Computed properties of Sr3AsSb (Pmmn)

Sr3AsSb was modelled from Sr3AsBi (Pmmn; itself a constructed crystal) by replacing Bi by Sb.

Our DFT code relaxed the cell in HSE06, with our DFT code's soft PAW datasets, plane waves to 420 eV, Gaussian smearing of 0.02 eV. That geometry also served for G0W0@r2SCAN (VASP) and the hybrid r2SCANh+SOC (our DFT code). A copy was also relaxed with r2SCAN (our DFT code).

Computing times, on virtual CPUs of a shared AMD EPYC server
Method | k-points | One run
HSE06 (our DFT code) | 5×3×3 | 57 s on 2 CPUs
HSE06 (VASP) | 4×2×2 | not given
r2SCAN (our DFT code) | 5×3×3 | 52 s on 1 CPU
TPSS (VASP) | 5×3×3 | not given
SCAN+rVV10 (VASP) | 5×3×3 | not given
r2SCANh+SOC (our DFT code) | 3×2×2 | 4.5 min on 4 CPUs
G0W0@r2SCAN (VASP) | 3×2×2 | not given
evGW@r2SCAN (VASP) | 2×1×1 | not given
One run is the wall time to compute the 10-atom cell from scratch, at fixed geometry with those k-points, plus any analysis of its bands, orbitals and charges, which differs between methods. Semilocal runs correct the energies, forces and stresses of HSE06 (VASP) for a coarse k-mesh, and a single run's time leaves them out.

The G0W0@r2SCAN gap is rough, as its basis and k-mesh aren't fully converged. r2SCANh is a global hybrid on r2SCAN.

The crystal is orthorhombic (Pmmn). Its primitive cell in extended XYZ format, in Å:
10
Lattice="4.7656 0 0 0 7.6737 0 0 0 9.7549" pbc="T T T"
As 0 0 3.823
As 2.383 3.837 5.932
Sr 0 0 0.667
Sr 2.383 3.837 9.088
Sr 0 5.866 6.448
Sr 2.383 5.645 3.307
Sr 0 1.808 6.448
Sr 2.383 2.029 3.307
Sb 0 3.837 1.486
Sb 2.383 0 8.269

At 0 K, PBEsol in our DFT code finds a vibration that is very soft or unstable.

Property | Method and value
Band gap (eV) | HSE06 gives 1.43, G0W0@r2SCAN gives 1.67, r2SCAN gives 1.22, r2SCANh+SOC gives 1.57
Formation energy (eV/atom) | HSE06 gives −1.217, r2SCAN gives −1.305
Volume per atom (Å³) | HSE06 gives 35.67, r2SCAN gives 35.68
Harmonic-mean electron mass (m_e) | r2SCAN gives 0.505
Harmonic-mean hole mass (m_e) | r2SCAN gives 0.93
Highest TO phonon at Γ (cm⁻¹) | r2SCAN gives 168

In HSE06 the gap is nearly direct; the valence edge is mainly Sb p; the conduction edge is mainly Sr d. evGW@r2SCAN tends to overestimate gaps. The self-consistent evGW@r2SCAN in the program VASP gives a band gap of 1.40 eV. LDA in the program VASP disagrees on the band gap, giving 0.74 eV.